Relaxed structures from a DFT study of interstitial N at the Frank partial of interstitial type in Si (Fd-3m)

They can include metastable forms and reference structures, such as a clean host or a free molecule. Learned potentials proposed many of the starting structures, and made any amorphous part.

The defect in the dipole's cell (NSi624, charge +1), relaxed in r2SCAN:
625
Lattice="20.0514 -20.3168 -0.0005 20.2121 20.3168 -0.0013 0 0 15.3992" pbc="T T T"
Si 25.354 -12.399 0.015
Si 25.369 -10.056 0.044
Si 18.645 -9.761 0.019
Si 14.115 -9.161 0.01
Si 20.894 -9.016 0.033
Si 14.134 -6.769 0.044
Si 32.267 -3.945 0.01
Si 23.33 5.913 0.047
Si 25.561 6.794 0.023
Si 18.797 9.016 0.032
Si 21.044 9.769 0.011
Si 14.333 12.391 0.022
Si 27.654 -9.533 0.079
Si 27.652 -7.154 0.079
Si 20.918 -6.665 0.063
Si 29.916 -6.585 0.072
Si 23.197 -5.982 0.072
Si 16.37 -5.898 0.062
Si 29.945 -4.196 0.067
Si 23.237 -3.609 0.097
Si 16.385 -3.518 0.107
Si 25.522 -2.909 0.105
Si 11.8 -2.81 0.119
Si 18.666 -2.739 0.108
Si 21.041 2.749 0.102
Si 27.859 2.844 0.066
Si 23.319 3.531 0.086
Si 16.453 3.6 0.122
Si 16.495 5.975 0.086
Si 9.775 6.556 0.12
Si 18.773 6.666 0.063
Si 12.04 7.136 0.103
Si 12.036 9.517 0.082
Si 14.32 10.048 0.05
Si 25.43 -0.492 0.16
Si 18.722 -0.367 0.171
Si 27.622 0.335 0.2
Si 21.002 0.377 0.158
Si 14.165 2.891 0.154
Si 9.755 4.16 0.171
Si 30.803 -0.164 0.321
Si 14.177 0.471 0.268
Si 11.913 -0.295 0.424
Si 8.293 -1.336 1.481
Si 6.005 -1.135 1.612
Si 5.946 1.126 1.669
Si 19.731 -19.148 1.779
Si 6.383 -4.763 1.848
Si 8.501 -3.631 1.845
Si 35.863 -1.958 1.849
Si 29.028 -0.794 1.828
Si 33.78 1.153 1.805
Si 31.529 1.494 1.775
Si 3.835 1.954 1.759
Si 37.794 1.98 1.772
Si 22.125 16.008 1.846
Si 22.072 18.35 1.752
Si 19.921 19.157 1.783
Si 24.113 -16.063 1.881
Si 17.553 -15.994 1.863
Si 19.749 -15.204 1.874
Si 26.439 -13.255 1.94
Si 13.094 -13.169 1.887
Si 19.75 -12.873 1.908
Si 15.277 -12.211 1.904
Si 21.986 -12.148 1.922
Si 15.279 -9.858 1.933
Si 10.809 -9.565 1.898
Si 17.508 -9.01 1.948
Si 10.855 -7.187 1.892
Si 33.344 -4.768 1.932
Si 35.632 -4.259 1.896
Si 33.762 -1.113 1.869
Si 31.208 3.772 1.866
Si 6.358 4.737 1.902
Si 33.338 4.832 1.865
Si 28.84 7.224 1.889
Si 22.194 9.032 1.938
Si 28.887 9.604 1.892
Si 24.42 9.893 1.918
Si 17.703 12.149 1.922
Si 24.429 12.25 1.888
Si 19.936 12.881 1.901
Si 26.611 13.229 1.869
Si 19.933 15.212 1.868
Si 28.738 -10.447 2.011
Si 22.008 -9.813 1.955
Si 24.284 -9.191 1.971
Si 30.997 -7.5 2.003
Si 24.306 -6.829 1.993
Si 17.524 -6.65 1.983
Si 26.588 -6.224 2.005
Si 12.979 -6.027 1.972
Si 19.788 -5.879 1.993
Si 26.631 -3.823 2.017
Si 12.968 -3.591 2.033
Si 19.823 -3.516 2.027
Si 28.915 -3.223 2.009
Si 22.115 -2.79 2.031
Si 15.231 -2.735 2.04
Si 17.599 2.796 2.048
Si 24.484 2.75 2.017
Si 19.887 3.528 2.024
Si 26.736 3.626 1.996
Si 19.917 5.891 1.99
Si 26.721 6.062 1.953
Si 13.106 6.202 2.033
Si 22.178 6.669 1.969
Si 15.386 6.821 2.008
Si 8.692 7.491 2.03
Si 15.408 9.183 1.977
Si 17.683 9.814 1.954
Si 10.952 10.437 2.007
Si 13.254 13.23 1.96
Si 22.157 -0.415 2.09
Si 24.44 0.35 2.117
Si 17.578 0.42 2.102
Si 10.788 3.153 2.13
Si 13.068 3.795 2.07
Si 15.309 -0.341 2.164
Si 10.87 0.717 2.426
Si 8.817 -0.066 3.345
Si 5.023 -1.924 3.558
Si 30.843 0.22 3.573
Si 7.14 1.595 3.592
Si 20.746 -18.343 3.71
Si 32.456 -1.575 3.73
Si 2.866 -1.159 3.669
Si 36.876 -1.142 3.748
Si 2.833 1.154 3.683
Si 36.879 1.172 3.733
Si 34.752 1.979 3.698
Si 18.951 18.347 3.733
Si 20.825 -16.001 3.795
Si 23.043 -15.265 3.809
Si 16.48 -15.209 3.798
Si 23.075 -12.952 3.845
Si 16.44 -12.889 3.827
Si 18.653 -12.089 3.839
Si 11.958 -10.21 3.828
Si 9.706 -6.534 3.808
Si 5.178 -4.213 3.764
Si 9.725 -4.145 3.793
Si 32.25 -3.885 3.838
Si 7.439 3.879 3.824
Si 29.998 4.239 3.815
Si 34.523 4.264 3.794
Si 29.992 6.613 3.819
Si 32.134 7.747 3.815
Si 25.579 9.189 3.846
Si 27.738 10.259 3.817
Si 21.048 12.111 3.828
Si 27.782 12.623 3.798
Si 16.616 12.947 3.85
Si 23.259 12.922 3.81
Si 23.222 15.244 3.775
Si 16.649 15.26 3.82
Si 18.863 16.005 3.795
Si 25.355 -12.397 3.866
Si 25.371 -10.054 3.895
Si 18.656 -9.748 3.871
Si 27.656 -9.529 3.932
Si 14.122 -9.153 3.861
Si 20.905 -9.004 3.884
Si 27.651 -7.148 3.935
Si 14.137 -6.763 3.894
Si 20.934 -6.651 3.914
Si 29.913 -6.567 3.938
Si 23.218 -5.968 3.923
Si 16.374 -5.894 3.912
Si 23.272 -3.588 3.947
Si 21.046 2.75 3.949
Si 27.97 2.888 3.911
Si 23.324 3.532 3.932
Si 23.331 5.914 3.895
Si 16.494 5.976 3.935
Si 18.772 6.667 3.912
Si 25.562 6.796 3.874
Si 18.797 9.017 3.881
Si 12.035 9.518 3.932
Si 21.044 9.77 3.86
Si 14.322 10.04 3.905
Si 14.339 12.38 3.88
Si 29.936 -4.168 3.958
Si 16.388 -3.515 3.956
Si 25.579 -2.904 3.953
Si 11.799 -2.81 3.969
Si 18.669 -2.737 3.956
Si 25.728 -0.489 3.977
Si 18.726 -0.367 4.015
Si 21.009 0.377 3.999
Si 14.164 2.891 4.003
Si 16.451 3.6 3.97
Si 9.753 4.16 4.021
Si 9.773 6.556 3.97
Si 12.037 7.137 3.953
Si 28.152 0.364 4.091
Si 14.174 0.471 4.116
Si 11.911 -0.296 4.273
Si 8.285 -1.337 5.332
Si 5.996 -1.136 5.465
Si 5.935 1.125 5.523
Si 31.461 1.436 5.498
Si 35.831 -1.955 5.641
Si 33.72 -1.11 5.62
Si 33.737 1.153 5.561
Si 3.822 1.953 5.617
Si 22.092 18.347 5.616
Si 19.775 -19.148 5.655
Si 24.11 -16.065 5.733
Si 17.567 -15.985 5.721
Si 19.76 -15.197 5.727
Si 13.092 -13.175 5.741
Si 10.856 -7.183 5.744
Si 6.381 -4.762 5.698
Si 35.626 -4.256 5.738
Si 8.5 -3.631 5.695
Si 37.854 1.991 5.662
Si 31.212 3.728 5.733
Si 33.334 4.822 5.728
Si 28.836 7.244 5.748
Si 28.884 9.618 5.746
Si 24.427 12.252 5.738
Si 26.61 13.23 5.719
Si 19.938 15.21 5.722
Si 22.13 16.006 5.699
Si 19.95 19.158 5.652
Si 26.438 -13.256 5.791
Si 19.758 -12.866 5.761
Si 15.276 -12.213 5.756
Si 21.992 -12.142 5.774
Si 15.28 -9.858 5.784
Si 22.013 -9.807 5.806
Si 10.81 -9.56 5.751
Si 24.289 -9.183 5.822
Si 17.509 -9.009 5.799
Si 24.313 -6.819 5.848
Si 17.527 -6.648 5.832
Si 12.979 -6.025 5.823
Si 19.792 -5.876 5.841
Si 33.331 -4.742 5.764
Si 24.503 2.75 5.846
Si 26.756 3.618 5.837
Si 6.355 4.736 5.752
Si 19.916 5.892 5.837
Si 26.728 6.06 5.795
Si 22.177 6.671 5.816
Si 22.193 9.033 5.787
Si 15.41 9.179 5.83
Si 17.684 9.812 5.806
Si 24.419 9.896 5.766
Si 17.706 12.147 5.776
Si 19.939 12.879 5.754
Si 13.249 13.249 5.796
Si 28.738 -10.447 5.862
Si 30.996 -7.498 5.856
Si 26.595 -6.209 5.865
Si 26.642 -3.801 5.887
Si 12.969 -3.59 5.883
Si 19.83 -3.512 5.872
Si 28.921 -3.161 5.923
Si 22.127 -2.786 5.873
Si 15.231 -2.735 5.888
Si 22.21 -0.411 5.89
Si 24.526 0.35 5.897
Si 17.577 0.421 5.944
Si 17.598 2.796 5.895
Si 19.886 3.529 5.868
Si 13.068 3.796 5.919
Si 13.105 6.202 5.882
Si 15.387 6.818 5.859
Si 8.691 7.49 5.88
Si 10.952 10.438 5.858
Si 15.308 -0.341 6.01
Si 10.788 3.153 5.98
Si 28.896 -0.717 6.204
Si 10.87 0.716 6.275
Si 8.818 -0.067 7.193
Si 30.882 0.066 7.26
Si 5.026 -1.925 7.419
Si 7.141 1.595 7.439
Si 32.552 -1.59 7.548
Si 2.87 -1.159 7.536
Si 34.677 1.955 7.511
Si 20.749 -18.343 7.594
Si 5.179 -4.214 7.617
Si 9.725 -4.144 7.643
Si 36.824 -1.147 7.569
Si 2.836 1.153 7.555
Si 36.822 1.168 7.558
Si 34.52 4.247 7.647
Si 23.223 15.243 7.63
Si 18.858 16.007 7.642
Si 18.913 18.351 7.57
Si 20.826 -16.001 7.652
Si 23.043 -15.264 7.662
Si 16.475 -15.218 7.651
Si 23.076 -12.951 7.697
Si 16.435 -12.897 7.679
Si 25.355 -12.396 7.717
Si 18.647 -12.094 7.689
Si 11.956 -10.218 7.679
Si 25.371 -10.053 7.746
Si 18.652 -9.754 7.721
Si 14.119 -9.156 7.712
Si 20.9 -9.008 7.734
Si 14.137 -6.765 7.744
Si 9.706 -6.532 7.658
Si 32.252 -3.882 7.684
Si 7.44 3.88 7.673
Si 29.96 4.208 7.658
Si 23.331 5.911 7.737
Si 29.982 6.591 7.664
Si 25.56 6.797 7.715
Si 32.125 7.737 7.666
Si 18.798 9.017 7.732
Si 25.578 9.189 7.691
Si 21.045 9.769 7.711
Si 27.735 10.265 7.67
Si 21.049 12.11 7.681
Si 14.335 12.391 7.72
Si 27.781 12.627 7.65
Si 23.26 12.922 7.662
Si 16.613 12.952 7.697
Si 16.643 15.266 7.666
Si 27.656 -9.528 7.783
Si 27.654 -7.147 7.79
Si 20.926 -6.658 7.764
Si 29.917 -6.568 7.795
Si 23.205 -5.972 7.774
Si 16.373 -5.895 7.761
Si 29.938 -4.171 7.826
Si 23.253 -3.596 7.801
Si 16.389 -3.515 7.804
Si 25.54 -2.89 7.814
Si 11.799 -2.81 7.818
Si 18.671 -2.737 7.801
Si 18.737 -0.367 7.844
Si 21.027 0.376 7.814
Si 21.047 2.749 7.787
Si 27.904 2.847 7.78
Si 23.325 3.528 7.766
Si 16.452 3.599 7.819
Si 16.495 5.974 7.785
Si 9.774 6.556 7.82
Si 18.773 6.666 7.761
Si 12.039 7.137 7.803
Si 12.036 9.519 7.782
Si 14.32 10.047 7.75
Si 25.545 -0.465 7.897
Si 14.165 2.891 7.851
Si 9.754 4.16 7.871
Si 27.796 0.322 8.014
Si 14.175 0.471 7.963
Si 11.913 -0.296 8.121
Si 8.295 -1.336 9.184
Si 31.395 1.376 9.194
Si 6.007 -1.136 9.318
Si 5.95 1.125 9.377
Si 33.672 1.152 9.398
Si 19.707 -19.149 9.51
Si 8.502 -3.631 9.546
Si 35.838 -1.949 9.504
Si 33.734 -1.108 9.482
Si 3.84 1.955 9.473
Si 37.763 1.974 9.521
Si 22.124 16.008 9.549
Si 22.059 18.35 9.466
Si 19.904 19.156 9.502
Si 24.114 -16.062 9.583
Si 17.55 -15.998 9.575
Si 19.747 -15.207 9.581
Si 26.44 -13.254 9.641
Si 13.081 -13.199 9.588
Si 19.748 -12.875 9.612
Si 15.264 -12.226 9.606
Si 21.984 -12.149 9.625
Si 15.273 -9.869 9.634
Si 10.807 -9.564 9.6
Si 17.502 -9.016 9.649
Si 10.855 -7.186 9.593
Si 6.383 -4.762 9.55
Si 33.332 -4.746 9.607
Si 35.624 -4.251 9.588
Si 31.185 3.672 9.552
Si 6.359 4.737 9.602
Si 33.307 4.792 9.573
Si 26.711 6.066 9.645
Si 28.83 7.234 9.593
Si 22.194 9.03 9.636
Si 28.882 9.61 9.595
Si 24.42 9.892 9.616
Si 17.703 12.15 9.624
Si 24.429 12.249 9.589
Si 19.936 12.882 9.603
Si 13.251 13.246 9.644
Si 26.61 13.23 9.572
Si 19.932 15.214 9.572
Si 28.739 -10.446 9.712
Si 22.006 -9.813 9.656
Si 24.282 -9.189 9.672
Si 30.999 -7.502 9.709
Si 24.303 -6.827 9.697
Si 17.519 -6.655 9.682
Si 26.582 -6.214 9.714
Si 12.979 -6.027 9.672
Si 19.782 -5.883 9.692
Si 26.617 -3.808 9.733
Si 12.969 -3.591 9.731
Si 19.816 -3.52 9.724
Si 22.103 -2.79 9.726
Si 15.232 -2.736 9.736
Si 17.6 2.795 9.742
Si 24.46 2.753 9.703
Si 19.888 3.526 9.713
Si 26.71 3.633 9.68
Si 19.917 5.89 9.685
Si 13.107 6.201 9.73
Si 22.178 6.667 9.663
Si 15.388 6.82 9.707
Si 8.693 7.491 9.73
Si 15.409 9.183 9.676
Si 17.683 9.814 9.655
Si 10.953 10.436 9.708
Si 28.891 -3.167 9.77
Si 22.117 -0.413 9.761
Si 17.584 0.419 9.783
Si 24.371 0.355 9.777
Si 10.791 3.153 9.829
Si 13.071 3.795 9.768
Si 15.313 -0.341 9.854
Si 28.789 -0.721 10.003
Si 10.878 0.717 10.124
Si 8.828 -0.068 11.044
Si 30.807 0.053 10.981
Si 5.02 -1.925 11.263
Si 7.154 1.595 11.291
Si 20.739 -18.346 11.425
Si 32.481 -1.595 11.368
Si 2.862 -1.16 11.376
Si 2.828 1.153 11.392
Si 36.718 1.166 11.435
Si 34.534 1.912 11.41
Si 18.888 18.356 11.438
Si 20.825 -16.003 11.499
Si 23.043 -15.266 11.511
Si 16.447 -15.238 11.502
Si 23.074 -12.953 11.546
Si 16.419 -12.914 11.529
Si 18.634 -12.105 11.539
Si 11.953 -10.225 11.526
Si 9.706 -6.534 11.508
Si 5.177 -4.213 11.466
Si 9.727 -4.144 11.493
Si 32.243 -3.892 11.523
Si 36.791 -1.147 11.451
Si 7.442 3.88 11.523
Si 29.95 4.175 11.489
Si 34.486 4.216 11.5
Si 29.983 6.569 11.502
Si 32.117 7.727 11.51
Si 25.576 9.189 11.545
Si 27.736 10.259 11.521
Si 21.048 12.109 11.529
Si 27.783 12.623 11.501
Si 23.259 12.921 11.511
Si 16.612 12.954 11.548
Si 23.222 15.243 11.477
Si 16.64 15.269 11.516
Si 18.852 16.011 11.494
Si 25.354 -12.398 11.566
Si 25.369 -10.055 11.595
Si 18.643 -9.764 11.571
Si 27.654 -9.529 11.632
Si 14.115 -9.162 11.56
Si 20.893 -9.016 11.584
Si 27.65 -7.147 11.636
Si 14.133 -6.77 11.593
Si 20.918 -6.665 11.614
Si 29.912 -6.569 11.641
Si 23.197 -5.979 11.624
Si 16.368 -5.899 11.611
Si 21.031 2.749 11.644
Si 27.864 2.851 11.604
Si 23.305 3.535 11.625
Si 23.324 5.915 11.593
Si 16.496 5.975 11.634
Si 18.775 6.664 11.611
Si 25.554 6.798 11.57
Si 18.798 9.016 11.581
Si 12.038 9.513 11.629
Si 21.045 9.767 11.56
Si 14.321 10.047 11.6
Si 14.336 12.389 11.57
Si 29.929 -4.172 11.666
Si 23.237 -3.604 11.65
Si 16.383 -3.519 11.655
Si 25.521 -2.896 11.661
Si 11.802 -2.81 11.668
Si 18.661 -2.741 11.653
Si 25.458 -0.475 11.723
Si 18.704 -0.369 11.707
Si 20.972 0.377 11.683
Si 14.168 2.891 11.702
Si 16.456 3.599 11.669
Si 9.756 4.16 11.72
Si 9.776 6.556 11.67
Si 12.041 7.134 11.651
Si 27.677 0.339 11.775
Si 14.185 0.471 11.813
Si 11.92 -0.295 11.971
Si 8.294 -1.338 13.03
Si 31.155 1.249 13.03
Si 6.005 -1.135 13.161
Si 5.948 1.125 13.219
Si 19.716 -19.15 13.344
Si 33.477 1.113 13.313
Si 3.837 1.954 13.31
Si 37.774 1.973 13.343
Si 22.068 18.348 13.312
Si 19.918 19.156 13.347
Si 24.113 -16.064 13.431
Si 17.553 -16 13.417
Si 19.748 -15.206 13.425
Si 13.06 -13.222 13.435
Si 10.807 -9.567 13.448
Si 10.855 -7.188 13.442
Si 6.383 -4.763 13.398
Si 35.617 -4.251 13.438
Si 8.502 -3.632 13.395
Si 35.746 -1.94 13.368
Si 33.602 -1.138 13.359
Si 31.135 3.589 13.397
Si 33.263 4.76 13.416
Si 28.837 7.219 13.437
Si 28.886 9.599 13.443
Si 24.428 12.25 13.439
Si 26.61 13.229 13.42
Si 19.931 15.213 13.42
Si 22.124 16.007 13.398
Si 26.438 -13.257 13.49
Si 19.75 -12.874 13.458
Si 15.248 -12.241 13.453
Si 21.985 -12.146 13.473
Si 15.265 -9.88 13.482
Si 22.009 -9.81 13.505
Si 24.286 -9.183 13.52
Si 17.495 -9.023 13.498
Si 30.999 -7.517 13.546
Si 24.311 -6.818 13.544
Si 17.514 -6.661 13.532
Si 12.978 -6.028 13.522
Si 19.776 -5.888 13.541
Si 33.331 -4.748 13.454
Si 26.708 3.624 13.53
Si 6.358 4.736 13.451
Si 19.916 5.891 13.539
Si 26.713 6.06 13.495
Si 22.177 6.668 13.519
Si 22.193 9.031 13.488
Si 15.409 9.183 13.527
Si 17.683 9.813 13.504
Si 24.419 9.893 13.468
Si 17.703 12.149 13.473
Si 19.935 12.881 13.452
Si 13.247 13.244 13.493
Si 28.737 -10.451 13.559
Si 26.593 -6.197 13.56
Si 26.642 -3.781 13.576
Si 12.969 -3.592 13.583
Si 19.808 -3.524 13.574
Si 28.924 -3.094 13.59
Si 22.094 -2.795 13.577
Si 15.231 -2.736 13.589
Si 22.093 -0.417 13.612
Si 24.34 0.352 13.623
Si 17.598 2.796 13.598
Si 24.454 2.75 13.554
Si 19.886 3.527 13.573
Si 13.071 3.795 13.619
Si 13.108 6.202 13.581
Si 15.388 6.82 13.557
Si 8.691 7.488 13.579
Si 10.953 10.426 13.553
Si 28.737 -0.587 13.717
Si 15.31 -0.341 13.714
Si 17.579 0.42 13.651
Si 10.791 3.153 13.679
Si 10.877 0.717 13.973
N 30.234 0.237 14.118
Si 8.824 -0.068 14.891
Si 5.027 -1.925 15.109
Si 7.149 1.595 15.138
Si 2.872 -1.159 15.22
Si 2.835 1.153 15.234
Si 34.573 1.929 15.201
Si 20.747 -18.344 15.26
Si 20.825 -16.002 15.345
Si 16.455 -15.232 15.341
Si 5.178 -4.213 15.314
Si 9.726 -4.145 15.342
Si 36.787 -1.148 15.28
Si 36.746 1.167 15.253
Si 29.949 4.156 15.344
Si 34.493 4.229 15.326
Si 27.783 12.621 15.348
Si 23.222 15.243 15.326
Si 18.853 16.01 15.341
Si 18.886 18.355 15.27
Si 23.043 -15.266 15.359
Si 23.074 -12.953 15.394
Si 16.423 -12.908 15.372
Si 18.638 -12.102 15.385
Si 11.953 -10.226 15.374
Si 9.706 -6.534 15.357
Si 32.561 -1.662 15.383
Si 7.442 3.88 15.373
Si 29.981 6.557 15.355
Si 32.117 7.725 15.361
Si 25.579 9.187 15.395
Si 27.738 10.257 15.367
Si 21.048 12.11 15.378
Si 23.26 12.922 15.361
Si 16.611 12.952 15.396
Si 16.64 15.267 15.363
